Relaxed structures from a DFT study of Se on Si's site at the extrinsic stacking fault on (111) in SiC (F-43m)

They can include metastable forms and reference structures, such as a clean host or a free molecule. Learned potentials proposed many of the starting structures, and made any amorphous part.

A guest at one site (C120SeSi119), relaxed in r2SCAN:
240
Lattice="9.2414 -5.3355 0 0 10.671 0 0 0 25.1666" pbc="T T T"
C 4.627 -2.664 1.878
C 7.708 -2.665 1.878
C 0.012 0.006 1.87
C 3.089 0.004 1.877
C 6.168 0.003 1.876
C 1.549 2.672 1.877
C 4.628 2.671 1.877
C 7.709 2.671 1.875
C 0.007 5.339 1.878
C 3.087 5.339 1.876
C 6.169 5.339 1.875
C 1.547 8.007 1.878
Si 6.168 -3.554 2.505
Si 1.549 -0.884 2.502
Si 4.629 -0.885 2.505
Si 7.708 -0.885 2.504
Si 0.009 1.783 2.502
Si 3.089 1.783 2.505
Si 6.169 1.782 2.503
Si 1.549 4.45 2.505
Si 4.628 4.45 2.503
Si 7.715 4.454 2.494
Si 0.007 7.118 2.505
Si 3.088 7.117 2.504
C 6.17 -3.552 4.393
C 1.553 -0.884 4.389
C 4.63 -0.883 4.393
C 7.708 -0.883 4.391
C 0.012 1.786 4.389
C 3.091 1.784 4.393
C 6.171 1.785 4.388
C 1.551 4.45 4.393
C 4.632 4.451 4.388
C 7.725 4.459 4.372
C 0.009 7.118 4.393
C 3.09 7.116 4.391
Si 7.715 -4.439 5.014
Si 3.092 -1.777 5.013
Si 6.169 -1.774 5.02
Si 1.551 0.895 5.015
Si 4.632 0.898 5.022
Si 7.708 0.896 5.021
Si 0.007 3.565 5.013
Si 3.094 3.561 5.022
Si 6.189 3.573 4.994
Si 1.549 6.228 5.02
Si 4.631 6.227 5.021
Si 0.014 8.9 5.014
C 7.718 -4.433 6.902
C 3.092 -1.783 6.902
C 6.167 -1.772 6.908
C 1.548 0.893 6.909
C 4.627 0.901 6.916
C 7.707 0.896 6.91
C 0.003 3.568 6.902
C 3.095 3.556 6.916
C 6.208 3.584 6.854
C 1.549 6.225 6.908
C 4.63 6.225 6.91
C 0.02 8.9 6.902
Si 4.631 -2.668 7.534
Si 7.704 -2.66 7.535
Si 0.004 0.001 7.536
Si 3.086 -0.007 7.506
Si 6.165 0.007 7.54
Si 1.538 2.675 7.506
Si 4.687 2.705 7.513
Si 7.721 2.681 7.53
Si 0.005 5.343 7.534
Si 3.089 5.334 7.54
Si 6.183 5.345 7.53
Si 1.549 8.001 7.535
C 4.945 2.854 9.298
C 7.677 -2.648 9.424
C 3.03 -0.155 9.401
C 6.153 0.011 9.429
C 9.237 -0.002 9.423
C 1.382 2.7 9.401
C 7.769 2.667 9.42
C 3.087 5.323 9.429
C 9.235 5.331 9.426
C 6.194 5.393 9.42
C 1.546 7.972 9.424
C 4.618 7.999 9.423
Si 6.217 1.812 10.032
Si 7.698 4.444 10.046
Si 4.678 4.477 10.032
Si 9.173 -3.57 10.069
Si 6.161 -3.536 10.054
Si 4.632 -0.91 10.066
Si 7.695 -0.882 10.057
Se 3.017 1.741 10.066
Si 1.528 4.466 10.066
Si 0.018 7.102 10.054
Si 3.084 7.104 10.057
Si 1.495 9.728 10.069
C 6.153 1.776 11.939
C 4.615 4.44 11.939
C 7.69 4.439 11.947
C 9.211 -3.566 11.959
C 4.604 -0.893 11.956
C 7.689 -0.894 11.953
C 9.234 1.766 11.952
C 1.529 4.433 11.956
C 3.071 7.105 11.953
C 6.146 7.113 11.952
C 1.518 9.759 11.959
C 3.024 1.745 12.097
Si 7.677 -2.67 12.585
Si 3.053 -0.051 12.613
Si 6.151 0.001 12.574
Si 9.227 -0.007 12.581
Si 1.483 2.669 12.613
Si 4.627 2.671 12.574
Si 7.692 2.661 12.573
Si 3.077 5.325 12.574
Si 6.151 5.33 12.573
Si 9.222 5.324 12.583
Si 1.527 7.983 12.585
Si 4.608 7.993 12.581
C 7.686 -2.672 14.471
C 3.066 -0.021 14.486
C 6.149 -0.005 14.462
C 9.229 -0.008 14.468
C 1.516 2.665 14.487
C 4.608 2.66 14.462
C 7.691 2.662 14.462
C 3.071 5.326 14.462
C 6.151 5.329 14.462
C 9.229 5.328 14.468
C 1.53 7.991 14.471
C 4.609 7.995 14.468
Si 6.147 -1.783 15.1
Si 9.221 -1.78 15.112
Si 1.525 0.88 15.107
Si 4.61 0.88 15.099
Si 7.69 0.884 15.097
Si 9.23 3.548 15.1
Si 3.068 3.551 15.099
Si 6.152 3.551 15.096
Si 1.53 6.214 15.1
Si 4.611 6.216 15.097
Si 7.689 6.219 15.1
Si 3.069 8.874 15.112
C 6.151 -1.783 16.992
C 9.23 -1.782 16.999
C 1.531 0.883 16.995
C 4.612 0.884 16.991
C 7.693 0.885 16.99
C 3.072 3.551 16.991
C 6.153 3.552 16.989
C 9.234 3.551 16.992
C 1.532 6.217 16.992
C 4.613 6.219 16.99
C 7.693 6.22 16.992
C 3.072 8.883 16.999
Si 7.691 -2.672 17.62
Si 3.073 -0.006 17.619
Si 6.153 -0.004 17.617
Si 9.233 -0.004 17.62
Si 1.532 2.663 17.619
Si 4.613 2.663 17.616
Si 7.693 2.663 17.616
Si 3.073 5.33 17.617
Si 6.153 5.33 17.616
Si 9.233 5.33 17.619
Si 1.532 7.996 17.62
Si 4.614 7.997 17.62
C 7.696 -2.671 19.505
C 3.077 -0.003 19.503
C 6.157 -0.003 19.503
C 9.237 -0.002 19.505
C 1.536 2.665 19.503
C 4.617 2.665 19.502
C 7.697 2.665 19.502
C 3.076 5.332 19.503
C 6.157 5.332 19.502
C 9.237 5.332 19.504
C 1.535 7.999 19.505
C 4.617 7.999 19.505
Si 9.238 -3.56 20.131
Si 4.617 -0.892 20.131
Si 7.697 -0.892 20.131
Si 3.077 1.776 20.13
Si 6.157 1.776 20.13
Si 9.237 1.776 20.132
Si 1.536 4.444 20.131
Si 4.617 4.443 20.13
Si 7.697 4.443 20.131
Si 3.077 7.111 20.131
Si 6.157 7.11 20.132
Si 1.537 9.779 20.131
C 1.54 -0.89 22.017
C 4.62 -0.89 22.017
C 7.701 -0.89 22.017
C 0 1.778 22.017
C 3.081 1.778 22.016
C 6.161 1.778 22.016
C 1.54 4.446 22.017
C 4.62 4.446 22.016
C 7.701 4.445 22.016
C -0.001 7.113 22.017
C 3.08 7.113 22.017
C 6.16 7.113 22.017
Si 7.702 -4.447 22.644
Si 3.081 -1.779 22.644
Si 6.161 -1.779 22.645
Si 1.542 0.889 22.643
Si 4.621 0.889 22.644
Si 7.701 0.889 22.644
Si 0 3.557 22.644
Si 3.081 3.557 22.644
Si 6.161 3.557 22.644
Si 1.54 6.224 22.645
Si 4.621 6.224 22.644
Si 0 8.892 22.644
C 7.705 -4.445 24.529
C 3.084 -1.777 24.531
C 6.164 -1.778 24.53
C 1.546 0.892 24.528
C 4.625 0.891 24.53
C 7.705 0.89 24.53
C 0.004 3.558 24.531
C 3.084 3.559 24.53
C 6.165 3.558 24.53
C 1.543 6.226 24.53
C 4.624 6.226 24.53
C 0.004 8.894 24.529
Si 4.625 -2.666 25.158
Si 7.705 -2.666 25.158
Si 0.006 0.003 25.154
Si 3.085 0.002 25.157
Si 6.165 0.001 25.157
Si 1.545 2.67 25.157
Si 4.625 2.67 25.157
Si 7.706 2.669 25.157
Si 0.004 5.337 25.158
Si 3.084 5.337 25.157
Si 6.165 5.338 25.157
Si 1.544 8.005 25.158

A guest at one site (C120SeSi119), relaxed in r2SCAN:
240
Lattice="9.2414 -5.3355 0 0 10.671 0 0 0 25.1666" pbc="T T T"
C 4.621 -2.668 1.877
C 7.701 -2.668 1.877
C 0 0 1.877
C 3.08 0 1.877
C 6.161 0 1.877
C 1.54 2.667 1.877
C 4.62 2.667 1.878
C 7.701 2.667 1.877
C 0 5.335 1.877
C 3.08 5.335 1.877
C 6.161 5.335 1.877
C 1.54 8.003 1.877
Si 6.161 -3.558 2.504
Si 1.54 -0.89 2.504
Si 4.62 -0.889 2.503
Si 7.701 -0.89 2.504
Si 0 1.778 2.504
Si 3.08 1.778 2.505
Si 6.161 1.778 2.504
Si 1.54 4.445 2.503
Si 4.621 4.446 2.504
Si 7.701 4.446 2.504
Si 0 7.114 2.504
Si 3.08 7.114 2.504
C 6.161 -3.558 4.391
C 1.539 -0.89 4.391
C 4.62 -0.889 4.389
C 7.7 -0.89 4.389
C -0.001 1.778 4.391
C 3.08 1.778 4.391
C 6.161 1.778 4.39
C 1.54 4.445 4.389
C 4.621 4.446 4.39
C 7.701 4.446 4.39
C -0.001 7.114 4.391
C 3.08 7.113 4.389
Si 3.08 -1.779 5.016
Si 6.159 -1.778 5.015
Si 1.539 0.888 5.018
Si 4.621 0.889 5.017
Si 7.701 0.888 5.017
Si 0 3.557 5.016
Si 3.081 3.557 5.017
Si 6.161 3.557 5.018
Si 9.24 3.557 5.018
Si 1.54 6.223 5.015
Si 4.62 6.224 5.017
Si 7.701 6.223 5.018
C 6.157 -1.777 6.9
C 1.539 0.888 6.907
C 4.622 0.89 6.903
C 7.701 0.887 6.902
C -0.001 3.556 6.902
C 3.082 3.557 6.903
C 6.162 3.557 6.903
C 1.539 6.22 6.9
C 4.619 6.225 6.902
C 7.7 6.224 6.905
C -0.001 8.892 6.905
C 3.08 8.892 6.902
Si 7.695 -2.665 7.521
Si 3.083 0 7.526
Si 6.161 0 7.531
Si 9.24 -0.001 7.53
Si 1.542 2.67 7.527
Si 4.623 2.669 7.531
Si 7.7 2.665 7.533
Si 3.081 5.335 7.531
Si 6.158 5.335 7.533
Si 9.238 5.333 7.536
Si 1.54 7.997 7.521
Si 4.619 8.003 7.53
C 4.619 -2.668 9.419
C 7.692 -2.663 9.403
C 3.084 -0.001 9.413
C 6.16 0 9.417
C 1.542 2.671 9.413
C 4.623 2.669 9.416
C 7.702 2.663 9.411
C 0 5.334 9.419
C 3.08 5.334 9.417
C 6.157 5.338 9.411
C 9.236 5.332 9.434
C 1.54 7.992 9.403
Si 9.231 -3.549 10.004
Si 7.699 -0.888 10.046
Si 3.085 1.781 10.046
Si 9.236 1.778 10.048
Si 3.081 7.111 10.046
Si 6.158 7.109 10.048
Si 1.543 9.768 10.004
Si 4.625 -0.891 10.053
Si 6.164 1.779 10.055
Si 4.623 4.448 10.055
Si 7.682 4.435 10.083
Si 1.542 4.451 10.053
C 9.224 -3.414 11.886
C 4.64 -0.895 11.948
C 7.702 -0.887 11.944
C 3.089 1.783 11.935
C 6.156 1.761 11.949
C 9.231 1.774 11.944
C 7.606 4.391 11.912
C 1.545 4.465 11.948
C 4.603 4.45 11.949
C 3.083 7.113 11.944
C 6.152 7.107 11.944
C 1.656 9.695 11.886
Si 7.655 -2.651 12.576
Si 3.121 0.015 12.587
Si 6.164 -0.001 12.573
Si 9.239 -0.002 12.572
Si 1.574 2.694 12.587
Si 4.628 2.672 12.567
Si 7.69 2.687 12.561
Si 3.081 5.338 12.573
Si 6.172 5.316 12.561
Si 1.531 7.955 12.576
Si 4.618 8.002 12.572
Se 0.447 0.258 12.77
C 7.698 -2.675 14.461
C 3.094 -0.009 14.475
C 6.162 -0.006 14.462
C 9.237 -0.002 14.462
C 1.539 2.683 14.475
C 4.617 2.666 14.461
C 7.692 2.658 14.46
C 3.076 5.339 14.462
C 6.148 5.332 14.46
C 1.533 8.004 14.461
C 4.617 8 14.462
C 9.216 5.32 14.634
Si 6.154 -1.779 15.098
Si 9.24 -1.775 15.101
Si 1.573 0.908 15.116
Si 4.628 0.887 15.101
Si 7.696 0.884 15.093
Si 9.221 3.509 15.12
Si 3.083 3.564 15.101
Si 6.158 3.555 15.094
Si 1.537 6.218 15.098
Si 4.614 6.223 15.093
Si 7.65 6.23 15.12
Si 3.083 8.889 15.101
C 7.696 -4.443 17.004
C 6.16 -1.779 16.99
C 9.24 -1.78 16.994
C 1.553 0.897 17.009
C 4.624 0.89 16.994
C 7.701 0.888 16.989
C 3.083 3.559 16.994
C 6.161 3.557 16.991
C 1.539 6.223 16.99
C 4.62 6.225 16.989
C 0.001 8.886 17.004
C 3.079 8.891 16.994
Si 7.699 -2.664 17.623
Si 0.006 0.003 17.619
Si 3.086 0.001 17.624
Si 6.162 0 17.617
Si 9.24 0 17.617
Si 1.544 2.671 17.624
Si 4.622 2.668 17.618
Si 7.697 2.664 17.622
Si 3.081 5.336 17.617
Si 6.156 5.333 17.622
Si 1.543 7.999 17.623
Si 4.62 8.002 17.617
C 4.621 -2.668 19.504
C 7.701 -2.667 19.507
C 0.001 0 19.505
C 3.084 -0.001 19.509
C 6.162 -0.001 19.504
C 1.541 2.671 19.509
C 4.621 2.668 19.505
C 7.7 2.667 19.506
C 0 5.336 19.504
C 3.081 5.336 19.504
C 6.16 5.335 19.506
C 1.541 8.002 19.507
Si 6.161 -3.557 20.133
Si 1.542 -0.889 20.133
Si 4.623 -0.89 20.134
Si 7.702 -0.888 20.133
Si 0.001 1.779 20.133
Si 3.081 1.779 20.133
Si 6.16 1.778 20.133
Si 1.541 4.448 20.134
Si 4.62 4.446 20.133
Si 7.701 4.446 20.132
Si 0 7.114 20.133
Si 3.082 7.114 20.133
C 6.161 -3.557 22.018
C 1.54 -0.89 22.019
C 4.622 -0.89 22.019
C 7.702 -0.889 22.019
C 0 1.778 22.019
C 3.081 1.778 22.019
C 6.161 1.778 22.019
C 1.54 4.447 22.019
C 4.62 4.446 22.019
C 7.701 4.446 22.018
C 0 7.114 22.018
C 3.081 7.114 22.019
Si 7.701 -4.447 22.645
Si 3.081 -1.779 22.645
Si 6.162 -1.779 22.646
Si 1.54 0.889 22.645
Si 4.621 0.889 22.646
Si 7.701 0.889 22.646
Si 0 3.557 22.645
Si 3.08 3.557 22.646
Si 6.161 3.557 22.645
Si 1.54 6.225 22.646
Si 4.621 6.224 22.646
Si 0 8.892 22.645
C 7.701 -4.447 24.531
C 3.08 -1.779 24.531
C 6.161 -1.779 24.532
C 1.54 0.889 24.531
C 4.621 0.889 24.531
C 7.701 0.889 24.531
C 0 3.557 24.531
C 3.08 3.557 24.531
C 6.161 3.557 24.531
C 1.54 6.225 24.532
C 4.621 6.224 24.531
C 0 8.892 24.531
Si 4.621 -2.668 25.158
Si 7.701 -2.668 25.158
Si 0 0 25.158
Si 3.08 0 25.158
Si 6.161 0 25.158
Si 1.54 2.667 25.158
Si 4.62 2.667 25.158
Si 7.701 2.668 25.158
Si 0 5.335 25.158
Si 3.08 5.335 25.158
Si 6.161 5.335 25.158
Si 1.54 8.003 25.158

A guest at one site (C120SeSi119), relaxed in r2SCAN:
240
Lattice="9.2414 -5.3355 0 0 10.671 0 0 0 25.1666" pbc="T T T"
C 4.622 -2.669 1.879
C 7.703 -2.67 1.878
C 0.002 -0.001 1.879
C 3.082 -0.001 1.88
C 6.163 -0.002 1.879
C 1.542 2.667 1.88
C 4.622 2.667 1.879
C 7.702 2.667 1.879
C 0.002 5.335 1.879
C 3.081 5.335 1.879
C 6.162 5.334 1.879
C 1.541 8.004 1.878
Si 6.162 -3.559 2.507
Si 1.541 -0.89 2.508
Si 4.622 -0.891 2.508
Si 7.703 -0.892 2.505
Si 0.002 1.777 2.508
Si 3.081 1.777 2.509
Si 6.162 1.777 2.506
Si 1.541 4.446 2.508
Si 4.621 4.445 2.506
Si 7.702 4.445 2.507
Si 0.001 7.114 2.507
Si 3.08 7.114 2.505
C 4.62 -0.892 4.394
C 7.7 -0.895 4.389
C 0 1.776 4.394
C 3.079 1.776 4.396
C 6.159 1.775 4.39
C 9.239 1.777 4.392
C 1.539 4.444 4.394
C 4.618 4.444 4.39
C 7.7 4.444 4.392
C 3.076 7.114 4.389
C 6.16 7.11 4.392
C 1.539 9.78 4.394
Si 6.16 -1.783 5.02
Si 9.24 -1.782 5.021
Si 1.537 0.886 5.025
Si 4.62 0.887 5.021
Si 7.698 0.882 5.014
Si 3.08 3.555 5.021
Si 6.158 3.554 5.017
Si 9.24 3.557 5.021
Si 1.537 6.224 5.02
Si 4.614 6.224 5.014
Si 7.702 6.221 5.021
Si 3.079 8.891 5.021
C 6.157 -1.785 6.907
C 9.239 -1.784 6.908
C 1.534 0.884 6.914
C 4.619 0.887 6.908
C 7.696 0.875 6.894
C 3.079 3.554 6.908
C 6.157 3.553 6.9
C 9.237 3.554 6.908
C 1.534 6.222 6.907
C 4.607 6.225 6.894
C 7.698 6.22 6.908
C 3.076 8.891 6.908
Si 7.697 -2.674 7.533
Si 3.08 -0.001 7.534
Si 6.157 -0.007 7.533
Si 9.235 -0.004 7.533
Si 7.698 2.65 7.518
Si 1.541 2.665 7.534
Si 4.62 2.666 7.536
Si 3.074 5.333 7.533
Si 6.145 5.339 7.518
Si 9.233 5.329 7.545
Si 1.535 8 7.533
Si 4.615 7.998 7.533
C 7.698 -2.671 9.424
C 3.081 -0.001 9.422
C 6.155 -0.01 9.419
C 9.236 -0.007 9.422
C 7.698 2.631 9.382
C 1.541 2.666 9.422
C 4.62 2.666 9.425
C 3.07 5.332 9.419
C 6.129 5.348 9.382
C 1.538 8 9.424
C 4.614 7.999 9.422
C 9.218 5.32 9.458
Si -0.001 1.78 10.031
Si 9.231 1.777 10.042
Si 7.615 4.395 10.026
Si 6.156 7.103 10.042
Si 1.543 9.778 10.031
Si 4.62 -0.898 10.053
Si 7.695 -0.893 10.051
Si 3.082 1.778 10.052
Si 6.159 1.772 10.058
Si 1.534 4.447 10.053
Si 4.615 4.445 10.058
Si 3.076 7.108 10.051
C 7.319 4.224 11.777
C 1.664 -0.914 11.939
C 7.699 -0.897 11.948
C 9.228 1.783 11.942
C 0.042 1.895 11.939
C 3.074 7.113 11.948
C 6.159 7.098 11.942
C 4.632 -0.915 11.95
C 6.123 1.702 11.953
C 3.083 1.778 11.951
C 4.537 4.449 11.953
C 1.525 4.466 11.951
Si 7.639 2.625 12.543
Si 6.094 5.3 12.543
Si 7.677 -2.659 12.58
Se 0.047 0.025 12.61
Si 3.141 0.014 12.59
Si 6.153 -0.035 12.579
Si 9.231 0.002 12.572
Si 1.585 2.711 12.59
Si 4.623 2.667 12.567
Si 3.048 5.344 12.579
Si 1.538 7.975 12.58
Si 4.619 7.99 12.572
C 7.709 2.675 14.45
C 6.173 5.336 14.45
C 4.629 -2.667 14.463
C 7.711 -2.666 14.464
C 3.106 0.008 14.474
C 6.174 -0.004 14.469
C 1.561 2.683 14.474
C 4.632 2.673 14.463
C 0.007 5.34 14.463
C 3.085 5.346 14.469
C 1.548 8.008 14.464
C 0.062 0.034 14.595
Si 7.689 -4.43 15.111
Si 3.095 -1.774 15.1
Si 6.167 -1.776 15.102
Si 1.603 0.924 15.141
Si 4.645 0.896 15.104
Si 7.71 0.894 15.094
Si 0.013 3.565 15.1
Si 3.1 3.572 15.104
Si 6.173 3.562 15.092
Si 1.547 6.226 15.102
Si 4.631 6.227 15.094
Si 0.01 8.872 15.111
C 7.711 -4.442 16.996
C 3.091 -1.772 16.993
C 6.172 -1.776 16.993
C 1.571 0.905 17.018
C 4.637 0.895 16.996
C 7.713 0.894 16.989
C 0.012 3.561 16.993
C 3.096 3.566 16.996
C 6.173 3.562 16.989
C 1.55 6.23 16.993
C 4.633 6.23 16.989
C 0.01 8.896 16.996
Si 4.632 -2.665 17.619
Si 7.712 -2.661 17.622
Si 0.017 0.008 17.618
Si 3.102 0.005 17.631
Si 6.175 0.004 17.619
Si 1.557 2.681 17.631
Si 4.634 2.674 17.62
Si 7.709 2.671 17.62
Si 0.01 5.341 17.619
Si 3.093 5.343 17.619
Si 6.169 5.338 17.62
Si 1.553 8.007 17.622
C 4.63 -2.664 19.505
C 7.711 -2.664 19.506
C 0.011 0.005 19.504
C 3.094 0.002 19.512
C 6.172 0.003 19.505
C 1.551 2.676 19.512
C 4.631 2.672 19.506
C 7.71 2.672 19.505
C 0.009 5.34 19.505
C 3.09 5.341 19.505
C 6.17 5.339 19.505
C 1.55 8.008 19.506
Si 6.17 -3.554 20.133
Si 1.551 -0.885 20.135
Si 4.633 -0.887 20.137
Si 7.711 -0.886 20.134
Si 0.01 1.783 20.135
Si 3.091 1.783 20.136
Si 6.17 1.782 20.134
Si 7.711 4.45 20.132
Si 1.55 4.453 20.137
Si 4.629 4.45 20.134
Si 0.009 7.118 20.133
Si 3.09 7.118 20.134
C 6.168 -3.555 22.019
C 1.547 -0.887 22.02
C 4.629 -0.888 22.021
C 7.709 -0.887 22.019
C 0.007 1.781 22.02
C 3.088 1.781 22.021
C 6.168 1.781 22.019
C 4.628 4.449 22.019
C 7.708 4.449 22.018
C 1.547 4.45 22.021
C 0.007 7.117 22.019
C 3.087 7.117 22.019
Si 7.708 -4.444 22.647
Si 3.088 -1.776 22.648
Si 6.168 -1.777 22.648
Si 1.547 0.892 22.648
Si 4.628 0.891 22.648
Si 7.708 0.891 22.647
Si 0.007 3.559 22.648
Si 3.087 3.56 22.648
Si 6.168 3.559 22.647
Si 1.547 6.228 22.648
Si 4.627 6.227 22.647
Si 0.006 8.895 22.647
C 7.706 -4.446 24.532
C 3.085 -1.777 24.533
C 6.166 -1.778 24.533
C 1.545 0.89 24.533
C 4.625 0.89 24.533
C 7.706 0.89 24.532
C 0.005 3.558 24.533
C 3.085 3.558 24.533
C 6.165 3.558 24.532
C 1.544 6.226 24.533
C 4.625 6.226 24.532
C 0.004 8.894 24.532
Si 4.625 -2.667 25.161
Si 7.705 -2.668 25.16
Si 0.004 0.001 25.161
Si 3.085 0.001 25.161
Si 6.165 0 25.16
Si 1.544 2.668 25.161
Si 4.624 2.668 25.16
Si 7.705 2.668 25.16
Si 0.004 5.336 25.161
Si 3.084 5.337 25.16
Si 6.165 5.336 25.16
Si 1.544 8.005 25.16

A guest at one site (C120SeSi119), relaxed in r2SCAN:
240
Lattice="9.2414 -5.3355 0 0 10.671 0 0 0 25.1666" pbc="T T T"
C 4.621 -2.669 1.877
C 7.702 -2.669 1.876
C 3.079 -0.001 1.876
C 6.161 -0.001 1.877
C 1.54 2.667 1.876
C 4.621 2.666 1.877
C 7.702 2.666 1.878
C 0 5.335 1.877
C 3.082 5.334 1.877
C 6.163 5.335 1.876
C 1.541 8.002 1.878
C 0 10.67 1.877
Si 6.162 -3.558 2.505
Si 4.619 -0.889 2.503
Si 7.702 -0.889 2.504
Si 0 1.778 2.505
Si 3.08 1.778 2.505
Si 6.161 1.778 2.506
Si 1.541 4.446 2.504
Si 4.623 4.446 2.503
Si 7.702 4.445 2.506
Si 0 7.114 2.507
Si 3.081 7.113 2.506
Si 1.54 9.781 2.505
C 6.163 -3.555 4.39
C 1.54 -0.888 4.391
C 4.618 -0.886 4.387
C 7.701 -0.887 4.388
C 0 1.78 4.39
C 3.08 1.781 4.39
C 6.161 1.78 4.392
C 1.541 4.449 4.388
C 4.625 4.45 4.387
C 7.702 4.448 4.391
C 0 7.117 4.393
C 3.081 7.116 4.392
Si 7.704 -4.445 5.019
Si 3.08 -1.776 5.018
Si 6.158 -1.773 5.012
Si 1.539 0.89 5.019
Si 4.619 0.892 5.018
Si 7.701 0.891 5.019
Si 0 3.561 5.015
Si 3.085 3.563 5.012
Si 6.162 3.559 5.018
Si 1.541 6.226 5.019
Si 4.623 6.228 5.018
Si 0.001 8.897 5.023
C 7.703 -4.442 6.906
C 3.079 -1.774 6.906
C 6.153 -1.767 6.892
C 1.54 0.894 6.906
C 4.619 0.896 6.905
C 7.702 0.892 6.906
C 0 3.562 6.898
C 3.089 3.568 6.892
C 6.164 3.561 6.906
C 1.541 6.227 6.906
C 4.624 6.231 6.905
C 0 8.9 6.912
Si 4.622 -2.661 7.531
Si 7.689 -2.656 7.515
Si 0 0.011 7.543
Si 3.079 0.006 7.531
Si 6.159 0.006 7.531
Si 1.553 2.68 7.515
Si 4.621 2.675 7.531
Si 7.703 2.669 7.531
Si 0.001 5.336 7.534
Si 3.084 5.342 7.531
Si 6.163 5.341 7.531
Si 1.539 8.004 7.531
C 4.62 -2.66 9.42
C 7.674 -2.647 9.38
C 3.081 0.004 9.422
C 6.158 0.01 9.417
C 1.569 2.689 9.38
C 4.623 2.676 9.42
C 7.703 2.668 9.42
C 0 5.337 9.423
C 3.085 5.346 9.417
C 6.162 5.339 9.422
C 1.54 8.003 9.42
C 0.001 0.027 9.456
Si 6.166 -3.548 10.04
Si 1.545 -0.89 10.029
Si 4.622 -0.883 10.049
Si 3.076 1.788 10.04
Si 0 1.879 10.024
Si 7.698 4.446 10.029
Si 4.62 4.453 10.049
Si 0 7.112 10.049
Si 7.699 -0.884 10.056
Si 6.156 1.784 10.051
Si 1.544 4.451 10.056
Si 3.087 7.119 10.051
C 0 2.22 11.775
C 6.173 -3.547 11.939
C 4.618 -0.883 11.946
C 3.069 1.788 11.94
C 6.136 1.783 11.948
C 7.622 4.353 11.937
C 4.625 4.452 11.946
C 0.001 7.112 11.949
C 3.107 7.118 11.948
C 1.622 9.687 11.937
C 7.656 -0.819 11.951
C 1.586 4.517 11.951
Si 7.697 -2.593 12.541
Si 1.545 2.743 12.541
Si 4.63 -2.66 12.57
Si 3.103 0.016 12.578
Si 6.137 0.025 12.577
Si 7.686 2.608 12.588
Si 4.613 2.676 12.57
Si 0 5.334 12.565
Si 3.106 5.36 12.577
Si 6.14 5.352 12.578
Si 1.557 7.943 12.588
Se 0.002 10.618 12.608
C 7.706 -2.679 14.448
C 1.537 2.657 14.448
C 3.079 -0.009 14.462
C 6.153 -0.009 14.467
C 7.697 2.642 14.472
C 4.619 2.66 14.461
C 0 5.323 14.461
C 3.089 5.326 14.467
C 6.164 5.326 14.462
C 1.545 7.977 14.472
C 4.623 7.995 14.461
C 0 10.6 14.593
Si 6.163 -1.789 15.092
Si 1.562 0.891 15.11
Si 4.622 0.882 15.1
Si 7.697 0.864 15.102
Si 0 3.544 15.089
Si 3.079 3.547 15.092
Si 6.159 3.542 15.098
Si 1.545 6.2 15.102
Si 4.62 6.218 15.1
Si 7.68 6.227 15.109
Si 0 8.82 15.139
Si 3.083 8.878 15.098
C 6.162 -1.791 16.987
C 1.541 0.878 16.994
C 4.62 0.878 16.991
C 7.7 0.872 16.993
C 0 3.544 16.987
C 3.081 3.544 16.987
C 6.163 3.545 16.991
C 1.542 6.207 16.993
C 4.623 6.214 16.991
C 7.701 6.214 16.994
C 0.001 8.858 17.016
C 3.08 8.88 16.991
Si 7.702 -2.676 17.618
Si 3.083 -0.013 17.62
Si 6.16 -0.014 17.617
Si 7.697 2.646 17.628
Si 1.54 2.66 17.618
Si 4.62 2.656 17.617
Si 0.001 5.321 17.618
Si 3.083 5.321 17.617
Si 6.16 5.323 17.62
Si 1.546 7.982 17.628
Si 4.623 7.992 17.617
Si 0.001 10.652 17.616
C 7.702 -2.678 19.502
C 3.08 -0.01 19.503
C 6.16 -0.011 19.503
C 1.54 2.658 19.502
C 4.621 2.657 19.503
C 7.698 2.655 19.51
C 0 5.325 19.503
C 3.082 5.324 19.503
C 6.162 5.325 19.503
C 1.544 7.99 19.51
C 4.622 7.993 19.503
C 0 10.659 19.502
Si 4.621 -0.9 20.132
Si 7.701 -0.899 20.132
Si 0 1.768 20.13
Si 3.08 1.769 20.131
Si 6.159 1.767 20.134
Si 1.541 4.437 20.132
Si 4.622 4.436 20.132
Si 7.701 4.435 20.133
Si 0.001 7.103 20.134
Si 3.084 7.102 20.134
Si 6.162 7.105 20.131
Si 1.541 9.771 20.133
C 4.621 -0.897 22.017
C 7.701 -0.897 22.017
C 0 1.771 22.016
C 3.081 1.771 22.017
C 6.16 1.77 22.019
C 1.541 4.439 22.017
C 4.622 4.439 22.017
C 7.702 4.439 22.018
C 0 7.106 22.019
C 3.082 7.106 22.019
C 6.162 7.107 22.017
C 1.541 9.774 22.018
Si 6.161 -1.786 22.645
Si 1.54 0.882 22.645
Si 4.62 0.882 22.646
Si 7.701 0.882 22.646
Si 3.081 3.55 22.645
Si 6.161 3.549 22.646
Si 0 3.55 22.645
Si 1.541 6.217 22.646
Si 4.622 6.217 22.646
Si 7.702 6.218 22.645
Si 0 8.885 22.646
Si 3.081 8.885 22.646
C 6.161 -1.783 24.53
C 1.54 0.885 24.53
C 4.62 0.885 24.531
C 7.701 0.885 24.531
C 0 3.553 24.53
C 3.081 3.553 24.53
C 6.162 3.552 24.531
C 1.541 6.22 24.531
C 4.622 6.22 24.531
C 7.702 6.221 24.53
C 0 8.888 24.531
C 3.081 8.888 24.531
Si 7.702 -2.672 25.158
Si 3.08 -0.004 25.158
Si 6.161 -0.004 25.158
Si 1.541 2.664 25.158
Si 4.621 2.664 25.159
Si 7.702 2.664 25.159
Si 0 5.332 25.158
Si 3.081 5.332 25.158
Si 6.162 5.332 25.158
Si 1.541 7.999 25.159
Si 4.621 7.999 25.159
Si 0 10.667 25.158
